Relaxed structures: Fm-3m Pt(100) on Fm-3m MgO(100)

10 cells of Pt(100) on 9 of MgO(100), with [021] along [011]; the film is strained by +0.9% and +0.9% in the plane and −1.4% along its normal. The learned potential PET-MAD placed the film on the substrate, for up to three pairs of terminations. DFT then relaxed up to 6 Å on each side of the interface, with the rest of the substrate held and the rest of the film rigid, and the same atoms of each slab alone.

The interface (Mg81O81Pt60), relaxed in r2SCAN+rVV10:
222
Lattice="8.8772 0 0 0 8.8772 0 0 0 43.2" pbc="T T F"
Mg 2.956 0 7.119
Mg 5.915 0 7.119
Mg 8.875 0 7.119
O 1.477 1.479 7.103
O 4.436 1.479 7.103
O 7.396 1.479 7.103
Mg 2.956 2.959 7.119
Mg 5.915 2.959 7.119
Mg 8.875 2.959 7.119
O 1.477 4.438 7.103
O 4.436 4.438 7.103
O 7.396 4.438 7.103
Mg 2.956 5.918 7.119
Mg 5.915 5.918 7.119
Mg 8.875 5.918 7.119
O 1.477 7.397 7.103
O 4.436 7.397 7.103
O 7.396 7.397 7.103
O 2.956 -0.001 9.226
O 5.915 -0.001 9.226
O 8.874 -0.001 9.226
Mg 1.477 1.479 9.208
Mg 4.436 1.479 9.208
Mg 7.395 1.479 9.208
O 2.956 2.958 9.226
O 5.915 2.958 9.226
O 8.874 2.958 9.226
Mg 1.477 4.439 9.208
Mg 4.436 4.439 9.208
Mg 7.395 4.439 9.208
O 2.956 5.918 9.226
O 5.915 5.918 9.226
O 8.874 5.918 9.226
Mg 1.477 7.397 9.208
Mg 4.436 7.397 9.208
Mg 7.395 7.397 9.208
Mg 2.957 0 11.302
Mg 5.916 0 11.302
Mg 8.875 0 11.302
O 1.478 1.479 11.32
O 4.437 1.479 11.32
O 7.396 1.479 11.32
Mg 2.957 2.959 11.302
Mg 5.916 2.959 11.302
Mg 8.875 2.959 11.302
O 1.478 4.438 11.32
O 4.437 4.438 11.32
O 7.396 4.438 11.32
Mg 2.957 5.918 11.302
Mg 5.916 5.918 11.302
Mg 8.875 5.918 11.302
O 1.478 7.397 11.32
O 4.437 7.397 11.32
O 7.396 7.397 11.32
O 0 0 13.402
O 2.959 0 13.402
O 5.918 0 13.402
Mg 1.48 1.48 13.402
Mg 4.439 1.48 13.402
Mg 7.398 1.48 13.402
O 0 2.959 13.402
O 2.959 2.959 13.402
O 5.918 2.959 13.402
Mg 1.48 4.439 13.402
Mg 4.439 4.439 13.402
Mg 7.398 4.439 13.402
O 0 5.918 13.402
O 2.959 5.918 13.402
O 5.918 5.918 13.402
Mg 1.48 7.398 13.402
Mg 4.439 7.398 13.402
Mg 7.398 7.398 13.402
Mg 0 0 15.495
Mg 2.959 0 15.495
Mg 5.918 0 15.495
O 1.48 1.48 15.495
O 4.439 1.48 15.495
O 7.398 1.48 15.495
Mg 0 2.959 15.495
Mg 2.959 2.959 15.495
Mg 5.918 2.959 15.495
O 1.48 4.439 15.495
O 4.439 4.439 15.495
O 7.398 4.439 15.495
Mg 0 5.918 15.495
Mg 2.959 5.918 15.495
Mg 5.918 5.918 15.495
O 1.48 7.398 15.495
O 4.439 7.398 15.495
O 7.398 7.398 15.495
O 0 0 17.587
O 2.959 0 17.587
O 5.918 0 17.587
Mg 1.48 1.48 17.587
Mg 4.439 1.48 17.587
Mg 7.398 1.48 17.587
O 0 2.959 17.587
O 2.959 2.959 17.587
O 5.918 2.959 17.587
Mg 1.48 4.439 17.587
Mg 4.439 4.439 17.587
Mg 7.398 4.439 17.587
O 0 5.918 17.587
O 2.959 5.918 17.587
O 5.918 5.918 17.587
Mg 1.48 7.398 17.587
Mg 4.439 7.398 17.587
Mg 7.398 7.398 17.587
Mg 2.957 0 19.687
Mg 5.915 0.001 19.689
O 1.482 1.472 19.688
O 4.432 1.475 19.688
O 7.396 1.474 19.686
Mg 0.003 2.957 19.689
Mg 2.959 2.958 19.691
Mg 5.915 2.96 19.689
O 1.486 4.442 19.688
O 4.435 4.445 19.688
O 7.399 4.443 19.686
Mg 0.003 5.918 19.688
Mg 2.961 5.918 19.687
Mg 5.918 5.921 19.688
O 1.485 7.396 19.687
O 4.433 7.4 19.687
O 7.397 7.398 19.688
Mg 0 8.874 19.689
Mg 1.469 1.473 21.793
Mg 4.432 1.487 21.794
Mg 7.391 1.484 21.78
O 0.009 2.952 21.766
O 2.958 2.957 21.787
O 5.907 2.963 21.767
Mg 1.484 4.43 21.791
Mg 4.449 4.444 21.792
Mg 7.403 4.434 21.779
O 0.024 5.925 21.792
O 2.969 5.942 21.826
O 5.905 5.941 21.793
Mg 1.481 7.387 21.779
Mg 4.439 7.407 21.78
Mg 7.398 7.397 21.791
O 0.014 8.854 21.794
O 2.95 8.853 21.83
O 5.893 8.871 21.795
O 7.382 1.488 23.813
O 7.412 4.431 23.811
O 7.399 7.398 23.846
Mg 8.81 0.004 23.923
Mg 5.934 0.058 23.928
O 1.449 1.452 23.881
O 4.415 1.497 23.88
Mg 8.859 2.94 23.91
Mg 2.955 2.962 23.913
Mg 5.934 2.983 23.911
O 1.498 4.42 23.864
O 4.467 4.462 23.872
Mg 5.985 5.913 23.923
Mg 8.864 5.859 23.925
Mg 2.931 0.052 23.962
Mg 2.987 5.859 23.957
O 4.431 7.434 24.05
O 1.494 7.359 24.05
Pt 1.584 7.005 26.235
Pt 4.386 7.773 26.235
Pt 0.74 0.799 26.492
Pt 3.464 1.657 26.483
Pt 2.53 4.254 26.509
Pt 5.243 5.114 26.51
Pt 7.867 6.048 26.585
Pt 6.991 8.738 26.578
Pt 6.123 2.513 26.656
Pt 8.745 3.401 26.66
Pt 3.408 6.116 28.326
Pt 2.577 8.679 28.318
Pt 5.162 0.666 28.402
Pt 0.823 5.248 28.406
Pt 6.035 6.943 28.409
Pt 8.828 7.851 28.407
Pt 7.892 1.592 28.495
Pt 1.699 2.483 28.453
Pt 4.294 3.417 28.457
Pt 6.974 4.316 28.499
Pt 3.446 1.603 30.341
Pt 6.089 2.499 30.338
Pt 8.78 3.409 30.336
Pt 2.543 4.306 30.338
Pt 7.893 6.086 30.334
Pt 1.683 6.966 30.345
Pt 4.303 7.824 30.345
Pt 6.972 8.703 30.334
Pt 0.797 0.723 30.35
Pt 5.191 5.189 30.35
Pt 5.214 0.736 32.251
Pt 7.877 1.624 32.251
Pt 1.663 2.511 32.251
Pt 4.326 3.399 32.251
Pt 6.989 4.287 32.251
Pt 0.775 5.174 32.251
Pt 3.438 6.062 32.251
Pt 6.101 6.95 32.251
Pt 8.765 7.838 32.251
Pt 2.55 8.725 32.251
Pt 0.776 0.735 34.184
Pt 3.439 1.623 34.184
Pt 6.102 2.511 34.184
Pt 8.766 3.398 34.184
Pt 2.552 4.286 34.184
Pt 5.215 5.174 34.184
Pt 7.878 6.062 34.184
Pt 1.664 6.949 34.184
Pt 4.327 7.837 34.184
Pt 6.99 8.725 34.184
Pt 5.214 0.737 36.069
Pt 7.877 1.625 36.069
Pt 1.663 2.513 36.069
Pt 4.326 3.401 36.069
Pt 6.989 4.288 36.069
Pt 0.775 5.176 36.069
Pt 3.438 6.064 36.069
Pt 6.102 6.951 36.069
Pt 8.765 7.839 36.069
Pt 2.551 8.727 36.069

The strained slab of Fm-3m Pt(100) alone (Pt60), relaxed in r2SCAN+rVV10:
60
Lattice="8.8772 0 0 0 8.8772 0 0 0 23.04" pbc="T T F"
Pt 0.771 0.725 6.773
Pt 3.434 1.613 6.773
Pt 6.097 2.501 6.773
Pt 8.76 3.388 6.773
Pt 2.546 4.276 6.773
Pt 5.21 5.164 6.773
Pt 7.873 6.051 6.773
Pt 1.659 6.939 6.773
Pt 4.322 7.827 6.773
Pt 6.985 8.715 6.773
Pt 5.209 0.725 8.659
Pt 7.872 1.613 8.659
Pt 1.658 2.5 8.659
Pt 4.322 3.388 8.659
Pt 6.985 4.276 8.659
Pt 0.771 5.163 8.659
Pt 3.434 6.051 8.659
Pt 6.097 6.939 8.659
Pt 8.76 7.827 8.659
Pt 2.546 8.714 8.659
Pt 0.77 0.724 10.573
Pt 3.434 1.612 10.573
Pt 6.097 2.5 10.573
Pt 8.76 3.387 10.573
Pt 2.546 4.275 10.573
Pt 5.209 5.163 10.573
Pt 7.872 6.051 10.573
Pt 1.658 6.938 10.573
Pt 4.321 7.826 10.573
Pt 6.984 8.714 10.573
Pt 5.209 0.724 12.485
Pt 7.872 1.612 12.485
Pt 1.658 2.499 12.485
Pt 4.321 3.387 12.485
Pt 6.984 4.275 12.485
Pt 0.77 5.162 12.485
Pt 3.434 6.05 12.485
Pt 6.097 6.938 12.485
Pt 8.76 7.826 12.485
Pt 2.546 8.713 12.485
Pt 0.771 0.723 14.418
Pt 3.435 1.611 14.418
Pt 6.098 2.499 14.418
Pt 8.761 3.387 14.418
Pt 2.547 4.274 14.418
Pt 5.21 5.162 14.418
Pt 7.873 6.05 14.418
Pt 1.659 6.937 14.418
Pt 4.322 7.825 14.418
Pt 6.986 8.713 14.418
Pt 5.209 0.725 16.303
Pt 7.872 1.613 16.303
Pt 1.658 2.501 16.303
Pt 4.322 3.389 16.303
Pt 6.985 4.276 16.303
Pt 0.771 5.164 16.303
Pt 3.434 6.052 16.303
Pt 6.097 6.939 16.303
Pt 8.76 7.827 16.303
Pt 2.546 8.715 16.303
